Relaxed point defects in CaAl2O4 (P21/c)

Each is one defect in a periodic cell, named by the atoms that it adds and removes. Nearby atoms may have rearranged, and its site needn't be the most stable one. Unless it was free, the lattice is the bulk crystal's, which may come from another functional.

O in place of one Al atom (Al31Ca16O65, charge -4, atomic moments summing to 0.9 μB), loosely relaxed in r2SCAN:
112
Lattice="7.9356 -8.6038 -0.1322 -7.9356 -8.6038 0.1322 -7.2129 0 -10.1151" pbc="T T T"
O -5.123 -13.61 -9.772
O -5.194 -4.948 -9.804
O -13.389 -8.042 -9.55
O -5.604 -8.015 -9.462
O -6.141 -10.847 -9.357
O -3.451 -10.231 -9.402
O -11.292 -9.985 -9.382
O -6.036 -2.185 -9.359
Al -1.878 -9.332 -9.207
Ca -3.7 -6.564 -9.196
Al -9.678 -9.453 -8.929
Al -5.027 -9.53 -8.929
Ca -7.195 -6.699 -8.877
Ca -7.309 -15.495 -8.806
Al -12.865 -9.537 -8.782
Al -9.17 -3.718 -8.757
Al -5.931 -12.46 -8.728
Al -9.108 -12.427 -8.722
Al -5.918 -3.803 -8.727
Ca -11.581 -6.51 -8.551
O -7.557 -4.323 -8.361
O -7.529 -13.103 -8.346
O -1.284 -10.711 -8.156
O -1.743 -7.916 -8.138
O -2.252 -13.424 -7.957
O -9.16 -10.82 -7.952
O -9.631 -7.972 -7.977
O -2.285 -4.865 -7.994
O -4.71 -9.268 -7.177
O -4.649 -0.577 -7.219
O -5.567 -15.124 -7.126
O -5.161 -12.304 -7.146
O -5.188 -3.646 -7.126
O 0.618 -8.648 -6.957
O -5.69 -6.446 -7.041
Ca -3.216 -10.849 -6.661
Ca 0.428 -11.079 -6.64
O -7.305 -8.757 -6.614
Al -1.013 -8.106 -6.559
Al 2.219 -8.106 -6.469
Ca -3.261 -2.253 -6.488
Al -8.903 -8.107 -6.36
Al -5.694 -8.076 -6.358
Al -1.929 -13.816 -6.259
Ca -7.443 -11.094 -6.291
Al -1.971 -5.229 -6.299
Al -5.088 -13.748 -6.133
Al -5.147 -5.081 -6.085
O -0.867 -6.508 -5.862
O -8.758 -6.489 -5.718
O -3.494 -14.243 -5.617
O -3.527 -5.521 -5.579
O -1.348 -12.302 -5.545
O -1.794 -9.25 -5.488
O -1.391 -3.707 -5.539
O -9.764 -9.24 -5.333
O 1.5 -10.644 -4.82
O -6.033 -13.343 -4.713
O 2.393 -7.934 -4.736
O -5.401 -7.895 -4.622
O -5.967 -4.728 -4.554
O -3.77 -11.563 -4.461
O -6.429 -10.631 -4.26
O -3.76 -2.849 -4.311
Al -2.151 -12.063 -3.99
Al -2.151 -3.454 -3.956
Al -5.362 -11.946 -3.854
Al 1.603 -9.21 -3.804
Al -1.576 -9.1 -3.758
Ca 0.324 -6.227 -3.822
Al -5.415 -3.153 -3.693
Al -9.456 -9.129 -3.608
Al -6.254 -9.021 -3.604
Ca -7.726 -6.061 -3.626
O 0.038 -8.557 -3.361
Ca -4.07 -6.167 -3.438
Ca -4.031 -15.033 -3.259
O -7.875 -8.43 -3.321
O -1.966 -13.551 -3.089
O -1.689 -10.693 -2.983
O -2.006 -4.938 -3.025
O -1.524 -2.126 -2.99
O 5.352 -8.155 -2.919
O -2.598 -7.992 -2.864
O 2.219 -10.186 -2.484
O 1.928 -6.288 -2.339
O -4.892 -4.022 -2.17
O -5.071 -12.247 -2.144
O -5.571 -9.258 -1.967
O -6.022 -6.479 -2.02
O 0.233 -12.827 -1.752
O 0.254 -4.097 -1.655
Ca 4.26 -10.614 -1.578
Al -1.464 -13.586 -1.361
Al 1.825 -13.481 -1.389
Ca -3.568 -10.715 -1.413
Al 1.845 -4.839 -1.442
Al -1.34 -4.749 -1.4
Ca 0.086 -10.49 -1.321
Ca 0.154 -1.816 -1.327
Al -2.257 -7.663 -1.169
Al 5.752 -7.668 -1.246
O 4.718 -6.105 -1.137
Al -5.458 -7.784 -1.019
O -0.789 -15.151 -0.826
O -1.2 -6.359 -0.728
O -3.848 -7.245 -0.575
O -1.719 -9.161 -0.385
O 6.527 -9.152 -0.422
O 4.243 -8.254 -0.396
O -2.218 -3.652 -0.363
O -2.072 -12.246 -0.341

Ca in place of one O atom (Al32Ca17O63, charge +2), loosely relaxed in r2SCAN:
112
Lattice="7.9356 -8.6038 -0.1322 -7.9356 -8.6038 0.1322 -7.2129 0 -10.1151" pbc="T T T"
O -5.027 -13.553 -9.768
O -5.123 -4.925 -9.827
O -5.438 -8.002 -9.691
O -13.487 -8.032 -9.646
O -11.301 -10.016 -9.482
O -3.384 -9.962 -9.482
O -6.073 -10.816 -9.355
O -6.093 -2.201 -9.444
Al -9.701 -9.454 -8.986
Al -1.748 -9.497 -9.049
Al -12.897 -9.54 -8.901
Al -4.982 -9.541 -8.927
Ca -7.313 -15.384 -8.775
Ca -7.375 -6.781 -8.84
Al -9.114 -3.83 -8.766
Al -5.82 -12.422 -8.697
Al -8.947 -12.333 -8.71
Al -5.947 -3.792 -8.748
Ca -11.558 -6.571 -8.525
O -7.518 -4.479 -8.465
O -7.423 -13.035 -8.295
Ca -3.738 -6.951 -8.168
O -2.179 -4.914 -8.189
O -1.237 -10.857 -8.08
O -1.683 -8.019 -8.093
O -9.609 -7.98 -8.02
O -9.166 -10.783 -7.947
O -10.125 -4.916 -7.852
O -12.55 -9.126 -7.22
O -4.639 -9.054 -7.239
O -5.598 -15.082 -7.143
O -5.122 -12.223 -7.077
O -5.784 -6.509 -7.095
O -5.22 -3.641 -7.149
O 0.682 -8.73 -6.899
O -7.342 -8.849 -6.676
Ca -3.246 -2.181 -6.602
Ca -3.214 -10.82 -6.517
Al -0.91 -8.134 -6.507
Al 2.276 -8.094 -6.535
Ca 0.429 -11.047 -6.399
Al -8.938 -8.165 -6.391
Al -1.894 -5.232 -6.423
Al -1.86 -13.853 -6.289
Ca -7.454 -11.127 -6.258
Al -5.822 -8.106 -6.323
Al -5.063 -13.728 -6.153
Al -5.14 -5.121 -6.209
O -3.505 -5.779 -5.962
O -0.787 -6.491 -5.928
O -3.454 -14.242 -5.7
O -8.72 -6.556 -5.728
O -1.37 -3.764 -5.589
O -1.319 -12.366 -5.48
O -1.72 -9.288 -5.473
O -9.793 -9.244 -5.314
O 2.522 -7.972 -4.804
O -5.845 -13.468 -4.581
O -5.581 -7.911 -4.604
O -5.857 -4.882 -4.627
O -3.774 -3.021 -4.556
O 1.504 -10.687 -4.358
O -3.713 -11.476 -4.304
O -6.423 -10.739 -4.204
Al -2.177 -3.482 -4.029
Al -2.099 -12.07 -3.931
Ca 0.256 -6.124 -3.875
Al -5.323 -3.376 -3.853
Al -5.29 -11.992 -3.765
Al -1.467 -9.127 -3.75
Ca -7.526 -6.253 -3.775
Ca -3.977 -15.05 -3.663
Al 1.697 -9.069 -3.716
Ca -3.971 -6.42 -3.655
Al -9.526 -9.128 -3.59
Al -6.306 -9.125 -3.563
O 0.091 -8.408 -3.422
O -7.917 -8.549 -3.171
O -2.104 -4.986 -3.097
O -1.499 -10.718 -2.972
O -1.704 -2.137 -2.992
O -2.107 -13.518 -2.919
O 5.306 -8.06 -2.931
O -2.603 -8.134 -2.847
O -4.944 -3.718 -2.169
O 2.382 -9.235 -2.08
O 2.072 -6.389 -2.112
O -4.969 -12.375 -2.027
O -5.523 -9.241 -1.99
O -5.894 -6.399 -2.048
O 0.197 -4.148 -1.908
O 0.394 -12.807 -1.766
Ca -3.528 -10.425 -1.619
Ca 4.337 -10.667 -1.548
Al -1.4 -4.771 -1.48
Al -1.184 -13.358 -1.435
Al 1.993 -13.419 -1.388
Al 1.705 -4.803 -1.439
Ca 0.174 -10.423 -1.326
Ca 0.011 -1.795 -1.336
Al -2.218 -7.668 -1.178
Al 5.487 -7.685 -1.22
Al 2.637 -7.759 -1.118
Al -5.419 -7.756 -1.046
O -1.126 -6.366 -0.816
O -1.482 -14.879 -0.597
O -3.802 -7.295 -0.55
O 6.213 -9.134 -0.485
O -1.982 -12.174 -0.351
O -1.629 -9.148 -0.388
Ca 4.221 -4.981 -0.375
O -2.151 -3.635 -0.38

Ca in place of one O atom (Al32Ca17O63, charge +4), relaxed in r2SCAN:
112
Lattice="7.9356 -8.6038 -0.1322 -7.9356 -8.6038 0.1322 -7.2129 0 -10.1151" pbc="T T T"
O -3.503 -8.981 -9.92
O -5.014 -13.576 -9.748
O -5.801 -7.994 -9.713
O -5.085 -4.959 -9.702
O -13.52 -7.992 -9.59
O -11.331 -10.015 -9.453
O -5.796 -10.84 -9.417
O -6.068 -2.207 -9.418
Al -1.805 -9.241 -9.231
Al -9.734 -9.462 -8.976
Al -12.916 -9.512 -8.881
Al -5.075 -9.383 -8.906
Al -9.189 -3.745 -8.83
Ca -7.293 -15.315 -8.716
Al -5.755 -12.421 -8.667
Al -8.945 -12.32 -8.735
Ca -7.537 -6.652 -8.717
Al -5.915 -3.768 -8.683
Ca -11.587 -6.599 -8.495
O -7.397 -12.959 -8.324
O -1.734 -10.747 -8.34
O -7.565 -4.241 -8.327
O -1.653 -7.879 -8.16
O -2.156 -4.945 -8.245
Ca -3.793 -6.859 -8.098
O -9.621 -7.982 -8.023
O -9.182 -10.791 -7.948
O -10.09 -4.951 -7.933
O -4.625 -8.975 -7.252
O -12.549 -9.093 -7.202
O -5.643 -15.064 -7.086
O -5.176 -3.619 -7.093
O -5.141 -12.211 -7.011
O -5.817 -6.476 -7.029
O 0.66 -8.769 -6.896
O -7.341 -8.865 -6.721
Al -0.927 -8.126 -6.554
Ca -3.274 -2.164 -6.603
Ca 0.41 -11.068 -6.456
Al 2.248 -8.094 -6.52
Al -1.889 -5.239 -6.475
Ca -3.274 -10.783 -6.441
Al -8.926 -8.156 -6.417
Al -1.878 -13.832 -6.347
Al -5.866 -8.085 -6.287
Ca -7.487 -11.136 -6.233
Al -5.123 -5.097 -6.167
Al -5.073 -13.726 -6.095
O -0.76 -6.475 -6.014
O -3.493 -5.776 -5.967
O -8.713 -6.533 -5.773
O -3.449 -14.254 -5.715
O -1.397 -12.31 -5.554
O -1.384 -3.793 -5.607
O -1.777 -9.231 -5.499
O -9.718 -9.261 -5.323
O 2.521 -7.983 -4.787
O -5.792 -4.866 -4.579
O -5.844 -13.487 -4.505
O -5.789 -7.913 -4.54
O -3.75 -2.918 -4.48
O 1.468 -10.712 -4.42
O -3.776 -11.477 -4.228
Al -2.128 -12.061 -3.958
O -6.558 -10.734 -4.036
Ca 0.156 -6.055 -3.995
Al -2.185 -3.556 -4.048
Al -1.499 -9.11 -3.765
Al 1.62 -9.091 -3.776
Ca -7.515 -6.096 -3.837
Al -5.314 -3.336 -3.822
Ca -3.894 -15.139 -3.662
Al -5.356 -11.996 -3.669
Al -9.594 -9.263 -3.62
Ca -4.018 -6.456 -3.598
O 0.057 -8.342 -3.469
Al -6.433 -9.099 -3.419
O -2.093 -5.062 -3.13
O -2.002 -13.563 -3.016
O -1.498 -10.717 -3.009
O -1.596 -2.248 -3.022
O -8.107 -8.464 -2.837
O 5.237 -8.263 -2.846
O -2.648 -8.16 -2.832
O 2.268 -9.339 -2.137
O -4.881 -3.724 -2.149
O -5.956 -6.396 -2.03
O 0.301 -4.528 -1.957
O -4.995 -12.4 -1.941
O -5.596 -9.239 -1.905
O 0.445 -12.745 -1.79
Ca 4.409 -10.622 -1.688
O 2.786 -6.492 -1.673
Al -1.375 -16.523 -1.581
Ca -3.565 -10.446 -1.598
Al -1.118 -13.354 -1.508
Al -1.383 -4.903 -1.508
Al 2.019 -13.403 -1.369
Ca 0.128 -10.436 -1.298
Al 1.838 -4.977 -1.336
Ca 0.082 -2.153 -1.302
Al -2.272 -7.723 -1.151
Al 2.504 -8.079 -0.984
Al -5.468 -7.733 -0.995
O -1.297 -14.972 -0.786
O -1.205 -6.43 -0.721
O 6.445 -9.193 -0.532
O -3.845 -7.292 -0.544
O -2 -3.615 -0.483
O -1.974 -12.265 -0.385
O -1.702 -9.227 -0.404
Ca 4.324 -5.147 -0.406

Ca in place of one O atom (Al32Ca17O63, charge -2), loosely relaxed in r2SCAN:
112
Lattice="7.9356 -8.6038 -0.1322 -7.9356 -8.6038 0.1322 -7.2129 0 -10.1151" pbc="T T T"
O -5.283 -4.945 -9.804
O -4.995 -13.577 -9.736
O -5.606 -8.04 -9.703
O -13.415 -8.061 -9.644
O -3.442 -9.964 -9.505
O -11.268 -10.067 -9.423
O -6.085 -2.177 -9.433
O -6.093 -10.862 -9.292
Ca -7.338 -15.394 -9.074
Al -1.827 -9.414 -9.076
Al -9.653 -9.487 -8.978
Al -5.034 -9.532 -8.958
Al -12.859 -9.55 -8.887
Ca -7.343 -6.701 -8.858
Al -8.948 -12.416 -8.777
Al -9.2 -3.777 -8.767
Al -5.82 -12.471 -8.661
Al -6.001 -3.766 -8.732
Ca -11.566 -6.599 -8.498
O -7.589 -4.378 -8.407
O -7.424 -13.064 -8.235
Ca -3.677 -6.936 -8.238
O -1.309 -10.804 -8.106
O -9.081 -10.821 -7.989
O -9.579 -8.01 -8.011
O -2.299 -4.724 -8.046
O -1.787 -8.083 -7.946
O -10.133 -4.948 -7.87
O -4.669 -9.073 -7.268
O -12.566 -9.167 -7.192
O -5.586 -15.112 -7.144
O -5.776 -6.497 -7.084
O -5.272 -3.639 -7.129
O -5.101 -12.266 -7.046
O 0.661 -8.744 -6.822
Ca -3.209 -2.262 -6.66
O -7.329 -8.855 -6.62
Ca 0.424 -11.036 -6.466
Ca -3.221 -10.787 -6.509
Al 2.265 -8.104 -6.517
Al -8.919 -8.158 -6.371
Al -0.928 -8.127 -6.443
Al -1.919 -5.196 -6.373
Al -1.841 -13.839 -6.291
Ca -7.428 -11.161 -6.307
Al -5.798 -8.102 -6.334
Al -5.177 -5.113 -6.165
Al -5.039 -13.783 -6.128
O -0.845 -6.478 -5.873
O -3.531 -5.703 -5.872
O -3.423 -14.274 -5.708
O -8.699 -6.544 -5.73
O -1.361 -12.254 -5.639
O -1.348 -3.75 -5.524
O -9.821 -9.268 -5.357
O -1.774 -9.278 -5.427
O 2.544 -7.968 -4.794
O -5.827 -13.499 -4.572
O -5.447 -7.98 -4.631
O -5.9 -4.863 -4.586
O -3.801 -2.997 -4.543
O 1.475 -10.654 -4.384
O -6.307 -10.776 -4.289
O -3.637 -11.562 -4.236
Al -1.953 -12.056 -3.983
Al -2.212 -3.482 -4.003
Ca 0.245 -6.082 -3.86
Al -5.243 -12.044 -3.757
Al -5.365 -3.344 -3.831
Al -1.481 -9.096 -3.725
Al 1.664 -9.032 -3.712
Ca -3.977 -6.424 -3.667
Ca -3.813 -15.076 -3.557
Al -9.531 -9.173 -3.627
Al -6.241 -9.173 -3.623
O 0.062 -8.342 -3.514
Ca -7.666 -6.295 -3.495
O -7.879 -8.668 -3.349
O -1.646 -13.581 -3.247
O -2.145 -4.979 -3.071
O -1.471 -10.685 -2.978
O -1.688 -2.164 -2.992
O 5.294 -8.209 -2.909
O -2.603 -8.104 -2.813
O 2.916 -12.183 -2.255
O 2.29 -9.189 -2.069
O 1.76 -6.376 -2.094
O -5.711 -6.319 -2.056
O -5.066 -12.343 -2.002
O -5.518 -9.222 -2.011
O 0.114 -4.033 -1.827
O 0.335 -12.809 -1.577
Ca -3.492 -10.531 -1.586
Ca 4.333 -10.405 -1.616
Al -1.467 -4.708 -1.451
O -0.503 -15.374 -1.371
Al -1.261 -13.691 -1.442
Al 1.97 -13.366 -1.358
Al 1.607 -4.775 -1.423
Ca 0.124 -10.558 -1.261
Ca -0.011 -1.645 -1.324
Al 5.646 -7.381 -1.227
Al -5.408 -7.732 -1.063
Al -2.224 -7.663 -1.142
Al 2.589 -7.662 -1.107
O -1.205 -6.305 -0.77
O 6.205 -9.07 -0.459
O -3.795 -7.361 -0.48
O -2.039 -12.168 -0.406
O -1.624 -9.151 -0.391
O -2.263 -3.6 -0.372
Ca 4.147 -5.001 -0.32

Ca in place of one O atom (Al32Ca17O63, charge -4), relaxed in r2SCAN:
112
Lattice="7.9356 -8.6038 -0.1322 -7.9356 -8.6038 0.1322 -7.2129 0 -10.1151" pbc="T T T"
O -4.334 -12.836 -10.038
O -11.111 -9.909 -9.948
O -5.134 -5.065 -9.83
O -5.548 -8.081 -9.62
O -6.092 -10.839 -9.404
O -6.021 -2.315 -9.425
O -3.372 -9.913 -9.161
Al -9.705 -9.382 -9.081
Al -1.639 -9.413 -9.015
Al -5.809 -12.566 -8.904
Al -13.718 -9.166 -8.866
Ca -11.642 -6.337 -8.859
Al -5.054 -9.586 -8.805
Ca -7.321 -6.817 -8.683
Ca -3.645 -6.558 -8.684
Al -5.791 -3.86 -8.742
Al -9.02 -12.308 -8.648
Al -8.973 -3.813 -8.648
Ca -7.629 -15.072 -8.276
O -7.386 -4.431 -8.218
O -7.461 -12.729 -7.98
O -1.162 -10.82 -8.031
O -9.365 -10.723 -7.973
O -9.815 -7.974 -8.01
O -1.738 -7.954 -8.017
O -2.067 -4.963 -8.013
O -10.044 -4.916 -7.846
O -4.948 -12.412 -7.283
O -4.979 -0.738 -7.312
O -4.88 -3.82 -7.247
O -4.908 -9.372 -7.06
O -5.539 -6.602 -7.127
O -5.687 -15.175 -7.007
O -7.415 -8.666 -6.858
Ca -3.329 -2.088 -6.654
Ca -3.245 -10.858 -6.642
Ca 0.611 -11.132 -6.469
O 0.534 -8.817 -6.429
Al -1.062 -8.156 -6.392
Al 2.168 -8.168 -6.415
Al -9.027 -8.123 -6.44
Al -1.904 -13.852 -6.278
Ca -7.458 -11.042 -6.314
Al -5.839 -8.137 -6.265
Al -1.878 -5.214 -6.259
Al -5.071 -13.765 -6.191
Al -4.961 -5.221 -6.194
O -0.746 -6.495 -5.909
O -8.734 -6.531 -5.786
O -3.469 -14.261 -5.643
O -3.407 -5.781 -5.643
O -1.275 -12.372 -5.499
O -1.289 -3.754 -5.47
O -2.022 -9.178 -5.372
O -9.75 -9.234 -5.316
O -5.958 -4.771 -4.848
O -5.976 -13.424 -4.707
O 2.64 -8.016 -4.721
O -5.739 -7.844 -4.561
O -3.737 -2.993 -4.632
O -3.749 -11.62 -4.457
O 1.585 -10.701 -4.452
O -6.416 -10.613 -4.23
Al -2.114 -12.054 -3.995
Al -5.282 -3.404 -3.966
Al -2.182 -3.421 -3.969
Al -5.376 -11.966 -3.89
Ca -7.46 -6.16 -3.88
Ca 0.071 -6.212 -3.76
Al -1.499 -9.08 -3.707
Al 1.771 -9.144 -3.712
Al -9.494 -9.049 -3.578
Ca -4.09 -14.854 -3.509
O 0.16 -8.583 -3.45
Al -6.166 -9.106 -3.25
Ca -4.044 -6.676 -3.316
O -7.919 -8.375 -3.126
O -1.606 -10.681 -2.988
O -2.121 -4.868 -2.952
O -1.68 -2.059 -3.005
O -2.657 -16.523 -2.935
O -2.175 -13.413 -2.888
O -2.057 -7.664 -2.866
O -4.467 -9.158 -2.53
O -5.016 -12.61 -2.268
O -4.998 -3.76 -2.324
O 1.755 -6.522 -2.16
O -5.957 -6.302 -2.127
O 0.309 -12.775 -1.977
O 2.33 -9.334 -2.013
O 0.26 -4.192 -1.848
Ca -3.473 -11.11 -1.617
Al -1.221 -13.409 -1.384
Al 1.927 -13.374 -1.371
Al 1.788 -4.907 -1.431
Al -1.331 -4.748 -1.395
Ca 0.135 -10.492 -1.328
Al 5.413 -7.705 -1.346
Ca -0.182 -1.979 -1.161
Ca 4.04 -11.027 -1.071
Al 2.324 -7.818 -1.116
Al -2.017 -7.597 -1.125
Ca -7.372 -7.44 -0.87
Al -4.856 -8.688 -0.784
O -1.422 -15.027 -0.725
O -3.659 -7.276 -0.677
O 3.895 -7.166 -0.743
O 5.856 -9.241 -0.639
O -1.049 -6.256 -0.584
O -1.892 -12.219 -0.277
O -1.344 -8.989 -0.267
O -1.962 -3.584 -0.259

Ca in place of one O atom (Al32Ca17O63, charge +3, atomic moments summing to 0.4 μB), loosely relaxed in r2SCAN:
112
Lattice="7.9356 -8.6038 -0.1322 -7.9356 -8.6038 0.1322 -7.2129 0 -10.1151" pbc="T T T"
O -5.024 -13.542 -9.764
O -3.433 -9.449 -9.77
O -5.113 -4.928 -9.794
O -5.621 -7.995 -9.681
O -13.499 -7.982 -9.582
O -11.333 -9.986 -9.455
O -5.973 -10.825 -9.387
O -6.08 -2.196 -9.396
Al -1.743 -9.345 -9.175
Al -9.728 -9.46 -8.973
Al -12.917 -9.505 -8.865
Al -5.023 -9.476 -8.92
Ca -7.421 -6.714 -8.79
Al -9.125 -3.778 -8.791
Ca -7.322 -15.352 -8.726
Al -8.996 -12.361 -8.729
Al -5.824 -12.419 -8.69
Al -5.902 -3.782 -8.71
Ca -11.584 -6.563 -8.513
O -7.519 -4.35 -8.357
O -7.442 -13.01 -8.33
O -1.462 -10.782 -8.197
O -2.183 -4.978 -8.204
O -1.628 -7.942 -8.134
Ca -3.747 -6.943 -8.137
O -9.201 -10.81 -7.959
O -9.63 -7.976 -8.025
O -10.106 -4.917 -7.896
O -12.545 -9.102 -7.181
O -4.637 -9.044 -7.23
O -5.638 -15.065 -7.105
O -5.154 -12.204 -7.057
O -5.79 -6.503 -7.053
O -5.141 -3.649 -7.131
O 0.678 -8.762 -6.886
O -7.35 -8.849 -6.738
Ca -3.263 -2.189 -6.617
Ca -3.236 -10.807 -6.474
Al -0.912 -8.143 -6.527
Al 2.255 -8.084 -6.515
Ca 0.398 -11.051 -6.442
Al -8.931 -8.149 -6.421
Al -1.896 -5.266 -6.437
Al -1.884 -13.835 -6.321
Ca -7.501 -11.126 -6.255
Al -5.855 -8.106 -6.301
Al -5.113 -5.121 -6.189
Al -5.092 -13.707 -6.127
O -0.769 -6.502 -5.946
O -3.496 -5.799 -5.918
O -3.472 -14.229 -5.716
O -8.745 -6.545 -5.736
O -1.388 -3.796 -5.603
O -1.368 -12.339 -5.506
O -1.733 -9.271 -5.474
O -9.709 -9.273 -5.329
O 2.488 -7.941 -4.78
O -5.884 -13.431 -4.561
O -5.803 -7.887 -4.552
O -5.825 -4.845 -4.618
O -3.754 -2.93 -4.511
O 1.491 -10.675 -4.384
O -3.777 -11.472 -4.281
O -6.561 -10.686 -4.083
Al -2.19 -3.548 -4.045
Al -2.146 -12.062 -3.941
Ca 0.231 -6.11 -3.928
Ca -7.529 -6.087 -3.835
Al -5.313 -3.334 -3.844
Ca -3.926 -15.106 -3.674
Al -5.369 -11.951 -3.724
Al -1.49 -9.128 -3.74
Al 1.672 -9.065 -3.713
Al -9.596 -9.248 -3.622
Ca -4.021 -6.445 -3.6
Al -6.441 -9.071 -3.427
O 0.071 -8.403 -3.378
O -2.138 -5.044 -3.11
O -2.049 -13.552 -2.978
O -1.533 -10.726 -2.973
O -1.626 -2.229 -3.015
O 5.243 -8.214 -2.876
O -8.109 -8.468 -2.833
O -2.641 -8.149 -2.84
O -4.894 -3.73 -2.173
O 2.381 -9.263 -2.092
O -5.037 -12.321 -1.995
O -5.98 -6.379 -2.031
O 0.23 -4.403 -1.984
O -5.592 -9.212 -1.918
O 2.482 -6.419 -1.947
O 0.425 -12.689 -1.785
Al -1.411 -16.503 -1.56
Ca 4.377 -10.627 -1.644
Ca -3.577 -10.463 -1.574
Al -1.128 -13.325 -1.488
Al -1.413 -4.864 -1.502
Al 1.991 -13.38 -1.382
Al 1.772 -4.889 -1.416
Ca 0.165 -10.355 -1.319
Ca 0.073 -2.104 -1.302
Al -2.27 -7.7 -1.162
Al 2.673 -7.924 -0.979
Al -5.471 -7.713 -0.998
O -1.19 -14.959 -0.8
O -1.183 -6.412 -0.753
O -3.845 -7.247 -0.569
O 6.459 -9.181 -0.516
Ca 4.262 -5.231 -0.468
O -2.041 -12.292 -0.369
O -1.695 -9.195 -0.396
O -2.03 -3.61 -0.434

Ca in place of one O atom (Al32Ca17O63, charge +1, atomic moments summing to 0.4 μB), relaxed in r2SCAN:
112
Lattice="7.9356 -8.6038 -0.1322 -7.9356 -8.6038 0.1322 -7.2129 0 -10.1151" pbc="T T T"
O -5.19 -4.931 -9.829
O -4.962 -13.535 -9.743
O -5.508 -8.034 -9.681
O -13.488 -8.029 -9.633
O -11.31 -10.012 -9.467
O -3.413 -10 -9.462
O -6.106 -2.187 -9.424
O -6.105 -10.821 -9.31
Al -1.784 -9.459 -9.08
Al -9.703 -9.462 -8.987
Al -12.901 -9.533 -8.886
Al -5.004 -9.548 -8.914
Ca -7.356 -6.749 -8.851
Ca -7.345 -15.415 -8.77
Al -9.13 -3.795 -8.775
Al -8.959 -12.363 -8.74
Al -5.824 -12.436 -8.692
Al -5.962 -3.785 -8.746
Ca -11.562 -6.567 -8.525
O -7.539 -4.442 -8.427
O -7.43 -13.061 -8.322
Ca -3.733 -6.971 -8.151
O -2.174 -4.929 -8.164
O -1.235 -10.816 -8.109
O -1.677 -8.017 -8.076
O -9.163 -10.806 -7.975
O -9.608 -7.985 -8.03
O -10.141 -4.897 -7.877
O -12.558 -9.139 -7.198
O -4.642 -9.062 -7.229
O -5.216 -3.647 -7.151
O -5.593 -15.091 -7.135
O -5.138 -12.235 -7.061
O -5.786 -6.506 -7.084
O 0.684 -8.733 -6.873
O -7.335 -8.85 -6.673
Ca -3.234 -2.199 -6.616
Ca -3.204 -10.831 -6.53
Al -0.915 -8.146 -6.494
Al 2.278 -8.092 -6.512
Ca 0.463 -11.047 -6.447
Al -8.928 -8.159 -6.405
Al -1.891 -5.244 -6.409
Al -1.852 -13.835 -6.317
Ca -7.443 -11.136 -6.281
Al -5.815 -8.104 -6.316
Al -5.144 -5.122 -6.195
Al -5.05 -13.743 -6.141
O -0.789 -6.504 -5.909
O -3.507 -5.76 -5.927
O -8.71 -6.542 -5.766
O -3.433 -14.239 -5.705
O -1.313 -12.313 -5.573
O -1.36 -3.769 -5.591
O -1.742 -9.284 -5.46
O -9.775 -9.265 -5.349
O 2.505 -7.95 -4.782
O -5.842 -13.476 -4.579
O -5.553 -7.92 -4.601
O -5.877 -4.873 -4.621
O -3.771 -3.025 -4.565
O 1.518 -10.673 -4.363
O -3.663 -11.552 -4.282
O -6.369 -10.736 -4.237
Al -2.005 -12.071 -3.971
Al -2.175 -3.499 -4.036
Ca 0.286 -6.143 -3.863
Al -5.322 -3.371 -3.853
Al -5.27 -12.008 -3.768
Ca -7.603 -6.226 -3.753
Al -1.475 -9.124 -3.74
Al 1.701 -9.06 -3.692
Ca -3.942 -15.035 -3.603
Al -9.514 -9.159 -3.623
Al -6.293 -9.129 -3.568
Ca -3.994 -6.414 -3.634
O 0.085 -8.418 -3.413
O -7.91 -8.558 -3.213
O -1.753 -13.569 -3.089
O -2.114 -4.997 -3.099
O -1.487 -10.716 -2.97
O 5.289 -8.138 -2.983
O -1.681 -2.161 -3.013
O -2.611 -8.129 -2.843
O -4.924 -3.717 -2.175
O 2.381 -9.22 -2.056
O 1.958 -6.406 -2.085
O -4.986 -12.382 -2.03
O -5.528 -9.234 -1.985
O -5.935 -6.375 -2.027
O 0.176 -4.116 -1.9
O 0.421 -12.717 -1.604
Ca 4.341 -10.607 -1.573
Ca -3.53 -10.476 -1.603
Al -1.413 -4.758 -1.485
Al -1.154 -13.383 -1.44
Al 2.009 -13.391 -1.358
Al 1.677 -4.798 -1.445
Ca 0.182 -10.389 -1.294
Al 5.435 -7.595 -1.292
Ca -0.03 -1.77 -1.317
Al -2.24 -7.662 -1.174
Al 2.64 -7.727 -1.078
Al -5.444 -7.745 -1.044
O -1.163 -6.349 -0.8
O -1.355 -14.919 -0.603
O -3.825 -7.276 -0.562
O 6.148 -9.097 -0.526
O -2.04 -12.223 -0.382
O -1.657 -9.151 -0.397
Ca 4.187 -5.078 -0.354
O -2.147 -3.604 -0.392
